Relaxed structures from a DFT study of P on Si's site next to interstitial H in SiO2 (P3221)

They can include metastable forms and reference structures, such as a clean host or a free molecule. Learned potentials proposed many of the starting structures, and made any amorphous part.

A periodic cell (HO96PSi47), relaxed in HSE06:
145
Lattice="-12.4556 4.3147 0 -2.4911 -12.9442 0 7.4733 4.3147 10.9336" pbc="T T T"
Si -6.164 -10.707 0.033
Si -13.657 -6.389 0
Si -8.687 2.244 0.018
Si -3.642 -6.316 0.053
Si -1.179 -2.106 0.051
O -12.214 -6.16 0.672
O -7.231 -6.129 0.671
O -9.731 -1.774 0.699
O -4.734 -1.738 0.675
O -7.247 2.517 0.687
O -4.752 -10.429 0.754
O -2.243 -6.048 0.802
O -12.232 2.373 0.82
O -2.256 -11.156 1.133
O -9.719 -6.842 1.113
O -4.735 -6.799 1.137
O -2.289 -2.552 1.128
O -12.219 -2.539 1.075
O -7.221 -2.468 1.053
O -4.757 1.787 1.135
O -9.715 1.754 1.16
Si -11.152 -6.588 1.801
Si -6.18 -6.572 1.809
Si -8.637 -2.254 1.781
Si -3.712 -2.247 1.811
Si -6.19 2.06 1.815
Si -3.672 -10.898 1.856
Si -1.143 -6.584 1.858
Si -11.12 1.975 1.922
O -9.071 -3.675 2.414
O -1.651 -7.967 2.515
O -11.624 -7.934 2.543
O -6.643 -7.948 2.507
O -4.257 -3.595 2.504
O -6.682 0.7 2.52
O -1.652 0.676 2.558
O -11.492 0.619 2.71
O -11.034 -5.389 2.878
O -6.113 -5.407 2.922
O -8.501 -1.145 2.944
O -3.562 -1.099 2.931
O -6.061 3.228 2.919
O -3.53 -9.744 2.973
O -0.927 -5.494 3.018
O 1.46 -1.118 2.971
Si -10.043 -4.306 3.531
Si -7.579 -8.644 3.622
Si -5.179 -4.299 3.622
Si -7.597 -0.009 3.642
Si -2.583 -8.631 3.65
Si -2.573 -0.06 3.659
Si -10.059 4.308 3.663
Si 0.059 -4.485 3.805
O -10.929 -3.058 4.107
O -8.487 -7.525 4.341
O -3.507 -7.508 4.343
O -8.546 1.083 4.349
O -6.114 -3.209 4.351
O -3.479 1.024 4.43
O 1.473 1.103 4.378
O -0.881 -3.398 4.543
O -9.164 -5.001 4.689
O -4.237 -5.003 4.721
O -1.619 -0.849 4.687
O -4.154 3.563 4.71
O -1.645 -9.316 4.77
O -6.638 -0.671 4.759
O -9.111 3.617 4.769
O 0.969 -5.263 4.882
Si -3.74 -6.351 5.44
Si -8.667 -6.349 5.426
Si -1.136 -2.144 5.514
Si -6.192 -2.046 5.467
Si -8.652 2.242 5.468
Si -3.657 2.236 5.474
Si 1.316 2.264 5.486
P 1.411 -6.707 5.576
H 1.777 -7.943 6.137
O -7.273 -6.043 6.167
O -2.378 -5.997 6.212
O -4.757 -1.843 6.166
O -7.219 2.483 6.161
O 2.716 2.546 6.228
O -2.249 2.554 6.185
O 0.234 -1.758 6.27
O -9.776 -1.678 6.254
O 0.078 -6.786 6.433
O -4.82 -6.862 6.521
O -7.248 6.124 6.529
O -7.276 -2.46 6.589
O -2.261 -2.549 6.597
O 2.738 -2.514 6.592
O -4.727 1.802 6.599
O 0.232 1.799 6.582
Si -6.212 -6.561 7.266
Si -1.274 -6.513 7.253
Si -3.685 -2.278 7.291
Si -8.67 -2.203 7.345
Si 1.336 -2.249 7.336
Si -6.158 2.047 7.292
Si -1.187 2.061 7.293
Si 3.822 2.067 7.3
O -1.748 -7.89 7.94
O -4.166 -3.626 8.03
O 0.863 -3.615 8.042
O -6.627 0.686 8.013
O -1.673 0.685 7.972
O 3.367 0.692 8.002
O -4.222 5.022 7.962
O 3.35 -7.888 8.067
O -6.039 -5.426 8.396
O -1.023 -5.415 8.395
O -3.559 -1.097 8.382
O -6.056 3.208 8.407
O -1.056 3.202 8.425
O 4.01 3.204 8.429
O 3.915 -5.358 8.451
O 1.506 -1.107 8.459
Si -5.122 -4.323 9.125
Si -0.091 -4.326 9.124
Si -7.567 0.035 9.148
Si -2.605 -0.011 9.088
Si 2.43 0.023 9.132
Si -5.112 4.311 9.103
Si -0.134 4.341 9.09
Si 2.438 -8.643 9.167
O -6.084 -3.226 9.807
O -1.059 -3.247 9.82
O -3.524 1.098 9.802
O 1.478 1.148 9.78
O -6.043 5.396 9.838
O -1.085 5.418 9.817
O 1.47 -7.569 9.876
O 3.996 -3.147 9.862
O 0.829 -5.041 10.238
O -1.672 -0.72 10.196
O -4.148 3.618 10.195
O 0.857 3.677 10.175
O -4.221 -5.022 10.266
O -6.65 -0.693 10.253
O 3.353 -0.634 10.281
O 5.873 3.599 10.275
Si -1.188 -2.074 10.917
Si -3.669 2.257 10.912
Si 1.328 2.312 10.885

A periodic cell (HO96PSi47), relaxed in DD-r2SCAN (41.7% exact exchange):
145
Lattice="-12.2604 4.2471 0 -2.4521 -12.7414 0 7.3562 4.2471 10.7833" pbc="T T T"
Si -6.062 -10.501 0.021
Si -3.576 -6.18 0.048
Si -8.545 2.246 0.015
Si -1.157 -2.046 0.05
O -11.983 -6.053 0.631
O -7.082 -6.008 0.631
O -9.535 -1.729 0.641
O -4.62 -1.706 0.624
O -7.091 2.491 0.632
O -4.639 -10.245 0.7
O -2.162 -5.946 0.749
O -12.001 2.336 0.771
O -2.183 -10.977 1.143
O -9.528 -6.728 1.139
O -11.979 -2.507 1.095
O -2.217 -2.523 1.147
O -7.068 -2.428 1.076
O -4.642 1.755 1.142
O -4.625 -6.676 1.152
O -9.517 1.747 1.183
Si -3.612 -10.745 1.821
Si -10.972 -6.506 1.781
Si -6.078 -6.482 1.782
Si -1.116 -6.505 1.827
Si -8.499 -2.231 1.751
Si -3.652 -2.239 1.78
Si -6.084 2.005 1.778
Si -10.938 1.923 1.897
O -8.977 -3.643 2.336
O -6.568 -7.862 2.423
O -1.659 -7.881 2.438
O -4.226 -3.584 2.421
O -6.608 0.646 2.432
O -11.474 -7.855 2.469
O -1.664 0.626 2.466
O -11.323 0.558 2.634
O -6.049 -5.365 2.929
O -10.892 -5.347 2.886
O -8.4 -1.161 2.938
O -3.54 -1.13 2.925
O -5.987 3.129 2.912
O -3.505 -9.634 2.968
O -0.938 -5.453 3.012
O 1.399 -1.14 2.976
Si -9.913 -4.241 3.483
Si -7.486 -8.51 3.565
Si -2.579 -8.494 3.596
Si -5.13 -4.229 3.572
Si -2.566 -0.059 3.598
Si -7.508 -0.003 3.584
Si -9.938 4.243 3.615
Si 0.041 -4.426 3.754
O -10.787 -2.999 4.05
O -8.387 -7.378 4.238
O -3.495 -7.352 4.238
O -8.437 1.114 4.248
O -6.042 -3.111 4.255
O -3.459 1.05 4.319
O 1.415 1.133 4.276
O -0.878 -3.308 4.443
O -9.01 -4.883 4.635
O -1.648 -9.119 4.739
O -4.193 -4.877 4.693
O -1.615 -0.788 4.653
O -6.555 -0.61 4.721
O -9.002 3.606 4.746
O -4.102 3.558 4.677
O 0.934 -5.166 4.852
Si -8.505 -6.227 5.34
Si -3.661 -6.223 5.359
Si -1.096 -2.08 5.435
Si -6.07 -1.978 5.387
Si -8.503 2.233 5.392
Si -3.585 2.228 5.392
Si 1.308 2.261 5.407
P 1.409 -6.597 5.512
H 1.778 -7.835 6.039
O -7.09 -5.959 6.028
O -4.619 -1.796 6.026
O -7.057 2.456 6.032
O -2.264 -5.902 6.053
O -9.559 -1.667 6.129
O 0.292 -1.715 6.138
O -2.159 2.51 6.052
O 2.729 2.518 6.088
O -4.67 -6.737 6.489
O 0.155 -6.656 6.457
O 2.751 -2.482 6.544
O -7.089 -2.407 6.545
O -4.604 1.783 6.543
O 0.285 1.783 6.538
O -7.074 6.048 6.476
O -2.167 -2.499 6.55
Si -6.09 -6.473 7.167
Si -1.248 -6.413 7.164
Si -3.609 -2.253 7.184
Si -8.5 -2.186 7.249
Si 1.333 -2.232 7.235
Si -6.047 2.006 7.187
Si -1.152 2.013 7.191
Si 3.78 2.03 7.192
O -1.761 -7.787 7.798
O -1.663 0.639 7.825
O -4.163 4.909 7.819
O -8.95 -3.556 7.931
O -4.128 -3.6 7.869
O 0.81 -3.591 7.887
O -6.545 0.649 7.866
O 3.292 0.659 7.852
O -5.98 -5.365 8.315
O -1.079 -5.34 8.328
O -3.53 -1.109 8.301
O -5.985 3.135 8.319
O -1.075 3.123 8.341
O 3.924 3.136 8.339
O 3.834 -5.302 8.373
O 1.466 -1.123 8.379
Si 2.38 -8.493 9.039
Si -5.071 -4.241 8.991
Si -0.138 -4.238 8.998
Si -2.596 0.005 8.961
Si 2.368 0.036 9.001
Si -7.474 0.051 9.022
Si -5.06 4.259 8.975
Si -0.174 4.283 8.965
O -6.011 -3.116 9.629
O -1.076 -3.122 9.645
O -3.503 1.145 9.611
O 1.423 1.175 9.604
O 1.426 -7.385 9.681
O 3.902 -3.045 9.685
O -5.98 5.373 9.651
O -1.112 5.379 9.65
O 0.771 -4.903 10.134
O -1.686 -0.641 10.108
O -4.124 3.618 10.104
O 0.808 3.666 10.069
O -4.179 -4.888 10.153
O -6.565 -0.622 10.152
O 3.283 -0.565 10.17
O 5.744 3.594 10.184
Si 1.311 2.303 10.732
Si -6.077 -2.006 10.782
Si -1.167 -1.995 10.774
Si -3.607 2.256 10.757

A periodic cell (HO96PSi47), relaxed in r2SCAN:
145
Lattice="-12.2978 4.2601 0 -2.4596 -12.7802 0 7.3787 4.2601 10.8319" pbc="T T T"
Si -6.076 -10.519 0.018
Si -13.467 -6.26 -0.001
Si -3.585 -6.193 0.042
Si -1.155 -2.041 0.047
Si -8.565 2.263 0.018
O -11.992 -6.061 0.614
O -7.076 -6.006 0.619
O -9.537 -1.722 0.622
O -4.605 -1.707 0.604
O -7.085 2.508 0.615
O -4.627 -10.26 0.676
O -2.142 -5.959 0.718
O -12.008 2.356 0.744
O -11.989 -2.531 1.119
O -7.062 -2.451 1.107
O -2.164 -11.021 1.17
O -9.529 -6.755 1.172
O -4.614 -6.709 1.178
O -2.193 -2.543 1.176
O -9.517 1.746 1.216
O -4.627 1.748 1.168
Si -3.619 -10.787 1.825
Si -11 -6.537 1.793
Si -6.09 -6.511 1.793
Si -1.117 -6.539 1.828
Si -3.655 -2.26 1.787
Si -8.519 -2.248 1.761
Si -6.094 1.998 1.786
Si -10.967 1.919 1.904
O -9.013 -3.68 2.326
O -6.594 -7.914 2.411
O -1.675 -7.935 2.421
O -4.238 -3.629 2.407
O -6.63 0.617 2.42
O -1.679 0.6 2.447
O -11.513 -7.911 2.46
O -11.365 0.528 2.619
O -10.949 -5.383 2.928
O -3.541 -9.683 3.004
O -0.975 -5.488 3.039
O -6.082 -5.403 2.971
O -8.446 -1.183 2.975
O -3.574 -1.156 2.961
O 1.375 -1.162 3.013
O -6.023 3.116 2.951
Si -9.956 -4.254 3.501
Si -7.521 -8.536 3.582
Si -2.602 -8.52 3.609
Si -5.149 -4.244 3.591
Si -2.591 -0.056 3.611
Si -7.54 -0.005 3.601
Si -9.984 4.253 3.632
Si 0.019 -4.441 3.765
O -10.842 -2.987 4.045
O -8.441 -7.385 4.234
O -3.533 -7.358 4.232
O -8.482 1.135 4.246
O -6.074 -3.101 4.252
O -3.501 1.078 4.305
O 1.393 1.154 4.27
O -0.913 -3.295 4.424
O -9.033 -4.87 4.674
O -4.201 -4.861 4.741
O -1.629 -0.751 4.702
O -4.117 3.606 4.726
O -1.658 -9.116 4.779
O -6.577 -0.585 4.765
O -9.04 3.642 4.794
O 0.911 -5.158 4.903
Si -8.521 -6.237 5.365
Si -3.659 -6.233 5.384
Si -6.076 -1.974 5.411
Si -8.524 2.248 5.419
Si -3.591 2.246 5.415
Si 1.318 2.279 5.428
P 1.421 -6.61 5.543
Si -1.094 -2.073 5.455
H 1.798 -7.863 6.047
O -7.077 -5.974 6.029
O -2.228 -5.917 6.047
O -4.599 -1.786 6.031
O -7.053 2.476 6.038
O -9.552 -1.657 6.134
O 0.325 -1.714 6.132
O -2.137 2.521 6.054
O 2.768 2.536 6.084
O -4.646 -6.763 6.548
O -7.064 6.06 6.533
O 0.201 -6.668 6.566
O -2.142 -2.515 6.605
O 2.788 -2.507 6.6
O -7.073 -2.429 6.599
O -4.592 1.778 6.593
O 0.316 1.781 6.592
Si -6.097 -6.504 7.201
Si -1.25 -6.436 7.21
Si -3.61 -2.268 7.218
Si -6.059 2.003 7.219
Si -1.148 2.007 7.223
Si 3.796 2.026 7.221
Si 1.341 -2.254 7.265
Si -8.512 -2.207 7.281
O -1.777 -7.834 7.816
O -1.667 0.61 7.838
O -4.174 4.894 7.834
O -8.977 -3.601 7.94
O -4.143 -3.64 7.88
O 0.796 -3.633 7.896
O -6.569 0.623 7.878
O 3.292 0.634 7.86
O -6.022 -5.398 8.376
O -1.135 -5.362 8.403
O 3.83 -5.344 8.435
O -3.56 -1.13 8.366
O 1.443 -1.146 8.435
O -6.022 3.127 8.38
O -1.103 3.113 8.401
O 3.906 3.13 8.396
Si -5.097 -4.253 9.032
Si -0.162 -4.245 9.041
Si -2.614 0.009 9.003
Si 2.358 0.033 9.037
Si -5.085 4.273 9.016
Si -0.19 4.294 9.01
Si 2.372 -8.518 9.076
Si -7.507 0.049 9.062
O -3.536 1.174 9.625
O 1.402 1.192 9.624
O 1.409 -7.383 9.695
O -6.048 -3.105 9.651
O -1.102 -3.098 9.669
O 3.884 -3.043 9.7
O -6.021 5.41 9.668
O -1.143 5.409 9.679
O 0.804 3.701 10.139
O -4.194 -4.876 10.221
O 0.761 -4.886 10.202
O -6.584 -0.593 10.222
O -1.697 -0.603 10.185
O 3.286 -0.543 10.23
O -4.143 3.661 10.178
O 5.751 3.633 10.251
Si -1.165 -1.981 10.829
Si -3.611 2.274 10.805
Si 1.32 2.316 10.782
